Relaxed point defects in BaV8O21 (P-1)

Each is one defect in a periodic cell, named by the atoms that it adds and removes. Nearby atoms may have rearranged, and its site needn't be the most stable one. Unless it was free, the lattice is the bulk crystal's, which may come from another functional.

O in place of one Ba atom (Ba3O85V32, charge -1, atomic moments summing to 0.8 μB), loosely relaxed in r2SCAN:
120
Lattice="5.3389 -7.5498 -0.042 8.8774 7.5306 0.0558 0.0222 0.1539 14.8625" pbc="T T T"
O 3.568 -0.012 0.028
O 7.13 -0.019 0.019
O 10.664 -0.015 0.013
O 14.201 -0.021 0.032
O 3.559 -2.914 0.504
O 7.105 -2.921 0.492
O 10.674 -2.933 0.509
O 8.882 4.598 0.542
O 7.115 -5.764 0.712
O 5.35 1.786 0.747
O 8.896 1.788 0.744
O 12.432 1.792 0.738
V 5.324 -2.806 1.047
V 5.347 -6.19 1.064
V 8.885 -2.833 1.085
V 3.56 1.347 1.119
V 7.117 1.357 1.125
V 10.673 1.37 1.128
V 7.106 4.701 1.105
V 10.653 4.736 1.116
O 5.338 -4.266 2.088
O 8.877 -4.303 2.097
O 1.764 -1.621 2.134
O 5.341 -1.63 2.146
O 8.888 -1.648 2.149
O 7.124 3.243 2.132
O 10.681 3.25 2.139
O 7.116 5.882 2.202
O 5.314 -6.818 2.571
O 3.612 0.707 2.619
O 7.11 0.709 2.619
O 10.719 0.703 2.612
O 5.399 2.416 3.845
O 7.142 -5.051 3.871
V 5.496 -4.624 3.945
O 12.519 2.376 3.895
O 8.96 2.524 3.904
V 3.725 2.872 4.034
V 7.285 2.873 4.031
V 10.843 2.896 4.02
O 5.44 -3.142 4.603
Ba 5.36 -0.363 4.629
Ba 12.418 -0.404 4.595
O 9.081 -3.227 4.668
O 10.884 4.342 4.705
O 7.198 4.354 4.688
O 3.605 1.722 5.572
O 7.088 1.742 5.575
O 10.72 1.739 5.594
O 5.315 -5.709 5.659
O 3.707 -1.37 6.558
O 7.092 -1.404 6.579
O 10.781 -1.381 6.6
O 8.769 6.245 6.613
O 8.884 3.238 6.937
O 5.366 3.192 7.046
O 3.575 -4.39 7.108
O 7.116 -4.398 7.057
V 3.586 2.564 7.113
V 7.125 2.589 7.108
V 10.638 2.598 7.1
V 5.356 -4.939 7.15
V 3.567 -2.475 7.736
V 8.882 5.082 7.74
O 5.362 -3.145 7.82
O 8.916 -3.101 7.809
V 7.159 -2.501 7.762
V 10.702 -2.501 7.766
O 10.659 4.479 7.768
O 7.128 4.41 7.919
O 3.613 1.426 8.215
O 5.354 -6.3 8.308
O 7.212 1.452 8.252
O 10.516 1.476 8.259
O 3.581 -1.625 9.213
O 7.161 -1.61 9.248
O 10.662 -1.616 9.26
O 8.912 5.872 9.261
O 5.477 -6.652 9.529
O 7.008 -4.179 10.089
O 3.409 -4.149 10.143
O 8.814 3.321 10.248
O 5.218 3.353 10.199
Ba 8.882 0.515 10.265
V 6.977 -2.754 10.825
V 10.556 -2.753 10.842
V 3.412 -2.683 10.797
V 8.765 4.833 10.843
O 1.74 -2.278 10.998
O 5.318 -2.342 10.988
O 8.879 -2.275 10.997
O 7.093 5.202 11.028
O 10.638 -0.552 12.272
O 3.568 -0.521 12.255
O 7.176 -0.549 12.269
O 8.874 6.995 12.301
O 7.12 -5.767 12.71
O 3.578 -3.052 12.748
O 7.149 -3.104 12.743
O 8.901 1.82 12.727
O 12.45 1.813 12.742
O 5.399 1.782 12.755
O 5.359 4.448 12.799
O 8.904 4.466 12.802
V 3.577 -1.235 13.682
V 7.142 -1.249 13.731
V 10.689 -1.24 13.741
V 8.901 6.303 13.742
V 7.145 -4.583 13.764
V 3.588 -4.541 13.754
V 5.358 2.965 13.814
V 8.911 3.002 13.822
O 8.918 -1.651 14.146
O 1.799 -1.598 14.125
O 5.366 -1.62 14.124
O 7.124 5.906 14.182
O 5.359 -4.453 14.357
O 3.584 3.057 14.394
O 7.143 3.09 14.413
O 10.677 3.086 14.396

O in place of one Ba atom (Ba3O85V32, charge +3, atomic moments summing to 0.8 μB), loosely relaxed in r2SCAN:
120
Lattice="5.3389 -7.5498 -0.042 8.8774 7.5306 0.0558 0.0222 0.1539 14.8625" pbc="T T T"
O 3.564 -0.013 0.047
O 8.839 7.459 0.206
O 3.548 -2.932 0.53
O 10.682 -2.938 0.508
O 7.086 -2.764 0.5
O 8.864 4.575 0.524
O 7.103 -5.762 0.712
O 8.862 1.748 0.683
O 5.362 1.757 0.728
O 12.404 1.783 0.755
V 5.331 -6.212 0.965
V 8.91 -2.822 1.104
V 5.269 -2.72 1.096
V 3.545 1.341 1.129
V 10.65 1.375 1.138
V 7.104 4.739 1.077
V 10.628 4.731 1.128
V 7.102 1.547 1.232
O 8.885 -4.303 2.082
O 7.133 3.228 2.129
O 10.613 3.219 2.107
O 5.374 -4.135 2.168
O 8.949 -1.651 2.174
O 1.723 -1.64 2.153
O 5.248 -1.529 2.17
O 7.125 5.888 2.195
O 5.354 -6.661 2.649
O 7.117 0.644 2.561
O 10.665 0.648 2.577
O 3.589 0.726 2.634
V 5.515 -5.09 3.699
O 7.169 -5.052 3.811
O 5.451 2.371 3.805
O 12.447 2.361 3.818
O 8.926 2.516 3.894
V 3.805 2.859 4.022
V 10.803 2.905 4.015
V 7.278 2.886 4.12
O 9.163 -3.239 4.65
Ba 12.254 -0.459 4.674
Ba 5.323 -0.389 4.699
O 10.879 4.346 4.703
O 7.181 4.37 4.754
O 5.317 -3.502 4.927
O 5.31 -5.918 5.504
O 3.616 1.743 5.535
O 7.067 1.764 5.629
O 10.68 1.756 5.564
V 5.343 -4.429 6.353
O 8.746 6.205 6.64
O 10.655 -1.434 6.716
O 3.646 -1.265 6.693
O 7.133 -1.294 6.725
O 7.109 -4.216 6.793
O 3.583 -4.264 6.922
V 10.66 2.656 7.045
O 8.872 3.264 6.954
V 3.511 2.601 7.081
O 5.326 3.164 7.14
V 7.113 2.602 7.172
O 5.346 -3.034 7.84
V 7.114 -2.459 7.834
V 3.548 -2.442 7.788
O 10.651 4.499 7.8
V 8.87 5.064 7.761
O 8.85 -3.157 7.949
V 10.636 -2.56 7.865
O 7.116 4.438 7.988
O 5.301 -5.957 8.235
O 3.357 1.467 8.178
O 10.647 1.546 8.214
O 7.239 1.461 8.299
O 9.023 5.912 9.338
O 5.812 -5.824 9.417
O 3.499 -1.706 9.372
O 10.558 -1.675 9.393
O 7.154 -1.648 9.409
O 6.638 -4.887 9.611
O 3.462 -4.279 10.171
Ba 9.094 0.651 10.194
O 5.526 3.303 10.195
O 8.912 3.371 10.167
V 3.709 -2.841 10.819
V 8.865 4.862 10.785
O 5.457 -2.724 10.912
V 5.457 4.721 10.915
O 8.83 -2.609 11.029
O 1.817 -2.222 11.097
O 7.147 5.21 11.098
V 7.196 -2.231 11.183
O 7.216 -0.74 12.159
O 10.562 -0.612 12.234
O 3.691 -0.536 12.266
O 8.871 7.07 12.351
O 7.132 -5.875 12.723
O 5.391 1.752 12.743
O 8.883 1.843 12.686
O 7.059 -3.205 12.765
O 3.542 -3.071 12.752
O 12.403 1.785 12.759
O 5.323 4.425 12.797
O 8.99 4.506 12.758
V 3.578 -1.23 13.693
V 10.668 -1.226 13.735
V 8.906 6.206 13.684
V 7.139 -4.677 13.756
V 3.547 -4.575 13.771
V 5.332 2.933 13.796
V 8.893 2.987 13.811
V 7.14 -1.225 13.919
O 8.908 -1.683 14.158
O 1.793 -1.55 14.151
O 5.344 -1.635 14.16
O 7.126 5.925 14.167
O 7.139 3.134 14.35
O 5.344 -4.574 14.417
O 3.563 3.037 14.382
O 10.657 3.096 14.369
O 7.144 0.207 14.726
O 10.669 0.158 14.815

O in place of one V atom (Ba4O85V31, charge +1), loosely relaxed in r2SCAN:
120
Lattice="5.3389 -7.5498 -0.042 8.8774 7.5306 0.0558 0.0222 0.1539 14.8625" pbc="T T T"
O 3.565 0.006 0.002
O 7.079 -0.013 0.062
O 10.628 -2.965 0.445
O 3.535 -2.901 0.49
O 8.849 4.64 0.53
O 7.093 -2.852 0.569
O 5.306 1.819 0.676
O 8.877 1.78 0.735
O 12.386 1.73 0.751
O 7.146 -5.962 0.989
V 5.338 -2.867 1.042
V 5.388 -6.137 1.135
V 8.846 -2.81 1.082
V 7.097 1.374 1.134
V 7.065 4.723 1.077
V 10.636 4.741 1.105
V 3.559 1.31 1.232
V 10.659 1.397 1.189
O 5.321 -4.351 2.095
O 8.885 -4.349 2.05
O 1.752 -1.622 2.128
O 10.639 3.232 2.123
O 7.086 3.253 2.098
O 5.283 -1.73 2.184
O 8.935 -1.664 2.179
O 7.031 5.898 2.171
O 5.19 -6.869 2.577
O 7.073 0.73 2.625
O 10.686 0.679 2.637
O 3.744 0.6 2.671
O 7.163 -5.087 3.84
O 5.377 2.438 3.845
O 12.482 2.425 3.872
O 8.923 2.536 3.88
V 5.503 -4.694 4.01
V 3.7 2.888 4.029
V 7.255 2.9 4.026
V 10.815 2.916 4.038
Ba 5.399 -0.411 4.644
Ba 12.414 -0.397 4.631
O 5.462 -3.214 4.671
O 9.037 -3.213 4.666
O 7.183 4.379 4.684
O 10.842 4.362 4.72
O 5.29 -5.812 5.55
O 3.609 1.74 5.582
O 7.067 1.772 5.575
O 10.691 1.756 5.583
O 3.703 -1.363 6.64
O 10.758 -1.378 6.628
O 7.051 -1.318 6.656
O 8.804 6.218 6.661
O 7.114 -4.319 6.93
O 3.574 -4.356 7.03
O 8.876 3.244 6.966
V 5.349 -4.96 7.073
V 3.55 2.601 7.091
V 7.118 2.592 7.116
V 10.645 2.608 7.098
O 5.339 3.191 7.078
O 8.89 -3.087 7.805
V 3.591 -2.512 7.766
V 7.119 -2.497 7.754
V 10.686 -2.507 7.777
O 10.662 4.472 7.829
V 8.879 5.061 7.78
O 5.358 -3.144 7.912
O 7.115 4.423 7.946
O 5.411 -6.099 8.216
O 7.19 1.438 8.242
O 3.465 1.468 8.241
O 10.542 1.474 8.242
O 3.528 -1.681 9.305
O 7.142 -1.715 9.322
O 10.621 -1.639 9.297
O 8.916 5.88 9.33
Ba 1.758 0.426 10.134
O 3.298 -4.278 10.226
Ba 8.896 0.514 10.241
O 5.141 3.328 10.214
O 8.766 3.288 10.236
O 7.122 -4.376 10.404
V 10.517 -2.773 10.845
V 3.366 -2.813 10.86
V 6.966 -2.818 10.896
V 8.708 4.771 10.884
O 5.262 -2.448 10.953
O 8.827 -2.265 11.025
O 7.042 5.164 11.042
O 10.581 5.256 11.076
O 3.49 -0.486 12.249
O 10.606 -0.535 12.255
O 7.153 -0.406 12.294
O 8.945 7.05 12.297
O 2.638 2.04 12.488
O 3.577 -3.021 12.749
O 7.08 -2.897 12.693
O 5.437 1.799 12.697
O 8.982 1.83 12.708
O 12.575 1.789 12.809
O 5.308 4.456 12.783
O 8.892 4.487 12.795
O 7.73 -4.828 13.432
V 3.556 -1.213 13.7
V 7.117 -1.216 13.696
V 10.657 -1.182 13.741
V 3.696 -4.564 13.834
V 5.479 2.964 13.778
V 9 2.997 13.814
V 8.872 6.376 13.774
O 1.783 -1.582 14.128
O 5.338 -1.591 14.116
O 8.871 -1.617 14.144
O 7.092 5.94 14.146
O 3.541 3.082 14.286
O 7.171 3.102 14.352
O 10.687 3.129 14.379
O 5.314 -4.449 14.452
O 5.345 -7.35 14.786
O 10.636 0.16 14.86

O in place of one V atom (Ba4O85V31, charge -1), loosely relaxed in r2SCAN:
120
Lattice="5.3389 -7.5498 -0.042 8.8774 7.5306 0.0558 0.0222 0.1539 14.8625" pbc="T T T"
O 0.012 -0.003 0.016
O 3.554 -0.012 0.023
O 7.094 -0.008 0.017
O 10.67 -0.013 0.012
O 3.566 -2.925 0.509
O 7.112 -2.934 0.475
O 10.666 -2.916 0.502
O 8.869 4.593 0.55
O 7.12 -5.755 0.701
O 5.319 1.79 0.736
O 8.874 1.768 0.762
O 12.448 1.768 0.753
V 5.347 -6.173 1.091
V 5.336 -2.854 1.062
V 8.883 -2.794 1.057
V 3.553 1.376 1.132
V 7.1 1.37 1.136
V 10.665 1.353 1.14
V 7.096 4.685 1.132
V 10.652 4.706 1.133
O 5.361 -4.309 2.078
O 8.897 -4.268 2.088
O 5.356 -1.664 2.148
O 1.766 -1.648 2.15
O 8.863 -1.608 2.118
O 10.659 3.223 2.123
O 7.063 3.232 2.151
O 7.115 5.875 2.217
O 5.346 -6.84 2.573
O 3.589 0.71 2.612
O 7.075 0.71 2.626
O 10.712 0.674 2.614
O 12.49 2.399 3.821
O 7.174 -5.017 3.879
O 5.311 2.393 3.928
O 8.934 2.53 3.886
V 5.469 -4.676 4.019
V 10.818 2.887 4.043
V 3.67 2.977 4.005
V 7.263 2.852 4.097
O 5.365 -3.17 4.604
O 9.073 -3.12 4.61
Ba 5.376 -0.411 4.586
Ba 12.497 -0.375 4.642
O 10.87 4.344 4.704
O 7.19 4.356 4.7
O 5.285 -5.759 5.538
O 3.491 1.604 5.61
O 7.077 1.77 5.603
O 10.715 1.756 5.584
O 3.739 -1.464 6.594
O 6.884 -1.287 6.597
O 10.925 -1.332 6.598
O 8.835 6.226 6.671
O 7 -4.152 6.826
O 3.426 2.077 6.887
O 8.898 3.265 6.961
V 5.401 -4.91 7.109
O 3.577 -4.389 7.085
V 10.644 2.61 7.115
O 5.431 3.314 7.053
V 7.083 2.665 7.161
O 8.888 -2.717 7.723
V 7.154 -2.459 7.691
V 10.676 -2.483 7.718
O 3.309 1.164 7.736
V 3.615 -2.531 7.805
V 8.903 5.079 7.812
O 10.679 4.45 7.865
O 5.33 -3.157 8.035
O 7.189 4.453 8.028
O 5.628 -6.09 8.214
O 7.124 1.524 8.32
O 10.524 1.466 8.254
O 3.522 -1.592 9.297
O 7.098 -1.624 9.306
O 10.705 -1.642 9.302
O 8.992 5.917 9.362
O 3.362 -4.19 10.162
O 7.116 -4.227 10.16
Ba 8.869 0.487 10.195
O 5.102 3.332 10.194
O 8.909 3.295 10.244
Ba 1.78 0.511 10.292
V 10.527 -2.753 10.793
V 3.434 -2.74 10.841
V 6.984 -2.726 10.771
V 8.784 4.784 10.879
O 5.302 -2.434 11.022
O 8.864 -2.251 11.035
O 7.111 5.09 11.044
O 1.772 -2.242 11.082
O 3.55 -0.539 12.283
O 7.131 -0.529 12.26
O 10.66 -0.531 12.261
O 8.915 6.987 12.33
O 7.127 -5.723 12.676
O 5.354 1.818 12.736
O 8.885 1.795 12.726
O 12.489 1.785 12.749
O 3.574 -3.089 12.78
O 7.145 -3.076 12.754
O 8.918 4.437 12.823
O 5.351 4.475 12.8
V 3.581 -1.235 13.748
V 7.128 -1.225 13.724
V 10.695 -1.236 13.718
V 3.587 -4.572 13.767
V 7.139 -4.532 13.763
V 5.348 2.999 13.804
V 8.908 2.972 13.824
V 8.902 6.302 13.801
O 5.359 -1.635 14.132
O 8.911 -1.612 14.129
O 1.802 -1.635 14.153
O 7.131 5.911 14.184
O 5.369 -4.453 14.359
O 10.677 3.044 14.397
O 3.567 3.089 14.389
O 7.128 3.082 14.412

O in place of one V atom (Ba4O85V31, charge -3), loosely relaxed in r2SCAN:
120
Lattice="5.3389 -7.5498 -0.042 8.8774 7.5306 0.0558 0.0222 0.1539 14.8625" pbc="T T T"
O 10.632 -0.036 0.014
O 7.107 -0.089 0.118
O 3.532 -2.891 0.492
O 10.652 -2.947 0.46
O 8.855 4.649 0.535
O 7.101 -2.878 0.575
O 5.354 1.8 0.726
O 8.885 1.79 0.746
O 12.379 1.744 0.784
O 7.127 -5.926 1.048
V 5.352 -2.862 1.026
V 5.386 -6.119 1.13
V 8.853 -2.808 1.059
V 7.108 1.277 1.094
V 10.65 1.349 1.136
V 7.076 4.723 1.094
V 10.641 4.747 1.113
V 3.548 1.344 1.153
O 5.305 -4.305 2.13
O 8.9 -4.293 2.091
O 1.758 -1.6 2.128
O 8.932 -1.645 2.145
O 7.097 3.306 2.15
O 5.29 -1.718 2.171
O 10.636 3.276 2.157
O 7.05 5.921 2.176
O 5.181 -6.814 2.615
O 3.755 0.681 2.64
O 10.677 0.708 2.64
O 7.082 0.75 2.664
O 7.15 -5.071 3.874
O 5.368 2.433 3.894
O 12.458 2.422 3.916
O 8.915 2.508 3.923
V 5.484 -4.678 3.985
V 3.695 2.898 4.003
V 7.249 2.884 4.004
V 10.796 2.913 4.017
O 5.432 -3.194 4.649
O 9.037 -3.201 4.648
Ba 5.382 -0.384 4.563
Ba 12.403 -0.377 4.577
O 7.173 4.366 4.673
O 10.811 4.357 4.718
O 5.281 -5.799 5.576
O 3.593 1.745 5.604
O 10.684 1.742 5.612
O 7.059 1.753 5.609
O 10.777 -1.38 6.606
O 3.695 -1.349 6.583
O 7.04 -1.326 6.593
O 8.762 6.223 6.628
O 7.103 -4.307 6.936
O 8.865 3.241 6.97
V 5.341 -4.951 7.091
O 3.562 -4.356 7.06
V 3.533 2.606 7.101
V 7.112 2.583 7.129
V 10.636 2.61 7.104
O 5.332 3.18 7.106
V 7.107 -2.462 7.745
O 8.885 -3.073 7.781
V 3.574 -2.466 7.752
V 10.683 -2.492 7.781
O 10.645 4.484 7.786
V 8.867 5.083 7.773
O 5.345 -3.11 7.892
O 7.111 4.418 7.944
O 5.419 -6.091 8.237
O 7.203 1.442 8.274
O 3.433 1.481 8.262
O 10.528 1.492 8.272
O 3.468 -1.616 9.236
O 7.16 -1.615 9.251
O 10.636 -1.613 9.266
O 8.92 5.911 9.291
O 6.987 -4.254 10.218
O 3.355 -4.231 10.233
Ba 1.787 0.491 10.238
O 5.167 3.339 10.223
Ba 8.908 0.518 10.285
O 8.811 3.305 10.252
V 3.404 -2.777 10.908
V 6.918 -2.751 10.852
V 10.515 -2.766 10.88
O 5.238 -2.332 10.859
V 8.747 4.791 10.911
O 8.848 -2.272 10.973
O 1.723 -2.236 10.993
O 7.081 5.191 11.003
O 3.556 -0.612 12.236
O 10.622 -0.562 12.242
O 7.195 -0.37 12.304
O 8.962 7.036 12.315
O 2.822 1.849 12.363
O 7.022 -2.879 12.645
O 5.368 1.793 12.726
O 8.963 1.814 12.719
O 3.577 -3.1 12.751
O 12.559 1.743 12.844
O 5.351 4.45 12.792
O 8.89 4.453 12.794
O 7.721 -5.125 13.364
V 7.132 -1.374 13.582
V 3.582 -1.247 13.737
V 10.679 -1.245 13.723
V 5.379 2.934 13.841
V 8.951 2.98 13.836
V 8.898 6.374 13.811
V 3.68 -4.59 13.853
O 1.786 -1.613 14.139
O 8.895 -1.646 14.129
O 5.346 -1.602 14.152
O 7.115 5.933 14.164
O 3.605 2.997 14.391
O 7.164 3.067 14.406
O 10.668 3.095 14.416
O 5.301 -4.464 14.494
O 5.36 -7.353 14.816
O 3.572 0.163 14.853

O in place of one V atom (Ba4O85V31, charge -2, atomic moments summing to 0.9 μB), loosely relaxed in r2SCAN:
120
Lattice="5.3389 -7.5498 -0.042 8.8774 7.5306 0.0558 0.0222 0.1539 14.8625" pbc="T T T"
O 3.531 -0.015 0.041
O 7.112 -0.079 0.137
O 10.633 -2.961 0.451
O 3.534 -2.892 0.49
O 8.851 4.659 0.531
O 7.094 -2.871 0.57
O 5.333 1.81 0.726
O 8.901 1.792 0.749
O 12.377 1.75 0.773
V 5.347 -2.859 1.033
V 5.413 -6.1 1.141
O 7.129 -5.942 1.05
V 8.846 -2.804 1.079
V 7.119 1.28 1.1
V 7.066 4.726 1.094
V 10.636 4.747 1.11
V 3.585 1.307 1.185
V 10.66 1.389 1.165
O 5.306 -4.315 2.124
O 8.885 -4.305 2.081
O 1.752 -1.606 2.129
O 7.099 3.312 2.144
O 10.641 3.267 2.149
O 5.288 -1.723 2.182
O 8.933 -1.644 2.166
O 7.03 5.93 2.167
O 5.179 -6.821 2.604
O 10.684 0.705 2.644
O 3.764 0.658 2.674
O 7.084 0.761 2.672
O 7.147 -5.075 3.869
O 5.37 2.447 3.884
O 12.464 2.424 3.907
O 8.926 2.518 3.914
V 5.486 -4.68 3.997
V 3.698 2.896 4.01
V 7.258 2.887 4.005
V 10.805 2.919 4.029
Ba 5.405 -0.387 4.583
Ba 12.405 -0.388 4.588
O 5.439 -3.198 4.663
O 9.03 -3.205 4.656
O 7.183 4.368 4.676
O 10.824 4.363 4.726
O 5.277 -5.801 5.572
O 3.595 1.742 5.599
O 7.065 1.758 5.599
O 10.687 1.75 5.609
O 10.774 -1.386 6.608
O 3.69 -1.341 6.595
O 7.055 -1.33 6.591
O 8.769 6.226 6.644
O 7.1 -4.315 6.934
O 3.561 -4.342 7.048
O 8.866 3.247 6.969
V 5.335 -4.946 7.084
V 3.533 2.598 7.1
V 7.113 2.583 7.124
V 10.636 2.619 7.104
O 5.331 3.172 7.103
V 7.113 -2.471 7.736
O 8.884 -3.084 7.781
V 3.575 -2.465 7.754
V 10.682 -2.5 7.778
O 10.646 4.489 7.8
V 8.865 5.078 7.779
O 5.346 -3.108 7.888
O 7.11 4.414 7.944
O 5.397 -6.088 8.23
O 7.206 1.437 8.262
O 3.427 1.47 8.257
O 10.536 1.499 8.268
O 3.475 -1.614 9.248
O 7.164 -1.621 9.247
O 10.632 -1.624 9.267
O 8.909 5.904 9.307
O 6.984 -4.258 10.212
O 3.348 -4.226 10.224
Ba 1.728 0.476 10.197
O 5.142 3.326 10.206
O 8.794 3.3 10.246
Ba 8.914 0.517 10.281
V 6.91 -2.747 10.824
V 3.388 -2.767 10.884
V 10.499 -2.781 10.866
O 5.245 -2.326 10.875
V 8.723 4.781 10.91
O 8.84 -2.28 10.975
O 1.719 -2.241 10.997
O 7.06 5.171 11.015
O 10.606 -0.584 12.255
O 3.501 -0.543 12.262
O 7.192 -0.382 12.307
O 2.871 1.989 12.332
O 8.944 7.022 12.311
O 7.053 -2.886 12.648
O 5.453 1.753 12.733
O 8.986 1.807 12.722
O 3.59 -3.054 12.751
O 12.563 1.78 12.829
O 5.327 4.399 12.781
O 8.891 4.442 12.788
O 7.784 -5.154 13.397
V 7.129 -1.402 13.57
V 3.572 -1.257 13.725
V 3.692 -4.563 13.848
V 10.659 -1.211 13.761
V 5.435 2.928 13.808
V 8.978 2.982 13.826
V 8.876 6.385 13.818
O 8.888 -1.652 14.149
O 1.784 -1.608 14.139
O 7.099 5.902 14.15
O 5.336 -1.573 14.151
O 3.567 2.939 14.357
O 7.168 3.054 14.406
O 10.679 3.119 14.408
O 5.311 -4.459 14.489
O 5.338 -7.342 14.789
O 10.655 0.142 14.858

O in place of one V atom (Ba4O85V31, charge +2, atomic moments summing to 2.5 μB), loosely relaxed in r2SCAN:
120
Lattice="5.3389 -7.5498 -0.042 8.8774 7.5306 0.0558 0.0222 0.1539 14.8625" pbc="T T T"
O 5.342 -7.542 -0.035
O 3.548 0.011 0.018
O 7.09 0.013 0.016
O 10.683 -0.014 0.014
O 3.559 -2.916 0.474
O 7.101 -2.928 0.479
O 10.668 -2.916 0.495
O 8.882 4.58 0.56
O 7.106 -5.731 0.709
O 5.325 1.793 0.746
O 12.455 1.767 0.732
O 8.885 1.779 0.78
V 5.323 -2.822 1.022
V 8.888 -2.768 1.048
V 5.342 -6.17 1.097
V 10.674 1.344 1.146
V 3.549 1.389 1.137
V 7.098 4.683 1.12
V 10.659 4.731 1.118
V 7.102 1.377 1.164
O 5.307 -4.298 2.079
O 8.915 -4.25 2.093
O 1.781 -1.626 2.13
O 5.326 -1.636 2.104
O 8.872 -1.585 2.105
O 7.051 3.225 2.149
O 10.746 3.231 2.15
O 7.122 5.869 2.204
O 5.338 -6.84 2.571
O 3.58 0.726 2.614
O 7.065 0.693 2.633
O 10.722 0.671 2.616
O 12.469 2.443 3.802
O 8.866 2.508 3.842
O 7.195 -5.016 3.867
O 5.31 2.37 3.936
V 5.513 -4.603 3.97
V 10.56 2.948 4.023
V 3.652 3.001 3.983
V 7.118 2.853 4.107
O 5.436 -3.104 4.562
O 9.062 -3.112 4.607
Ba 5.364 -0.409 4.586
Ba 12.494 -0.396 4.63
O 7.1 4.342 4.716
O 10.581 4.396 4.695
O 5.182 -5.666 5.461
O 10.826 1.823 5.518
O 3.452 1.588 5.592
O 7.111 1.764 5.597
O 10.926 -1.429 6.578
O 6.903 -1.245 6.636
O 6.988 -4.086 6.719
O 3.721 -1.438 6.658
O 8.806 6.222 6.754
O 3.378 2.02 6.871
O 8.908 3.266 6.95
O 5.45 3.272 7.023
V 5.414 -4.845 7.056
O 3.59 -4.34 7.087
V 10.671 2.63 7.09
V 7.119 2.636 7.168
V 10.671 -2.581 7.679
V 7.134 -2.459 7.669
O 3.105 1.118 7.691
O 8.884 -2.748 7.764
V 3.595 -2.525 7.84
O 10.677 4.44 7.886
V 8.894 5.049 7.852
O 5.705 -6.052 8.104
O 5.342 -3.115 8.067
O 7.189 4.435 8.094
O 10.562 1.463 8.195
O 7.163 1.495 8.313
O 7.192 -1.683 9.348
O 10.616 -1.742 9.336
O 3.413 -1.632 9.384
O 9.066 5.866 9.447
O 7.169 -4.275 10.185
O 3.595 -4.22 10.166
Ba 8.911 0.51 10.223
Ba 1.746 0.534 10.314
O 5.203 3.243 10.251
O 8.883 3.268 10.262
V 7.1 -2.795 10.818
V 10.64 -2.845 10.832
V 3.66 -2.785 10.862
V 8.773 4.739 10.917
O 5.374 -2.394 11.036
O 8.888 -2.25 11.016
O 1.784 -2.255 11.099
O 7.091 5.092 11.06
O 3.533 -0.521 12.273
O 7.165 -0.511 12.266
O 10.665 -0.542 12.267
O 8.907 6.99 12.323
O 7.129 -5.726 12.705
O 3.491 -3.08 12.731
O 7.194 -3.073 12.739
O 5.351 1.788 12.772
O 8.908 1.787 12.755
O 12.474 1.78 12.75
O 8.969 4.44 12.804
O 5.293 4.458 12.792
V 3.565 -1.201 13.742
V 7.129 -1.191 13.732
V 10.694 -1.234 13.727
V 3.579 -4.583 13.769
V 7.143 -4.538 13.786
V 5.349 2.97 13.83
V 8.918 2.961 13.849
V 8.894 6.322 13.801
O 5.347 -1.634 14.097
O 8.907 -1.598 14.14
O 1.794 -1.613 14.157
O 7.133 5.885 14.168
O 5.359 -4.419 14.32
O 3.567 3.089 14.398
O 7.137 3.099 14.39
O 10.683 3.053 14.404
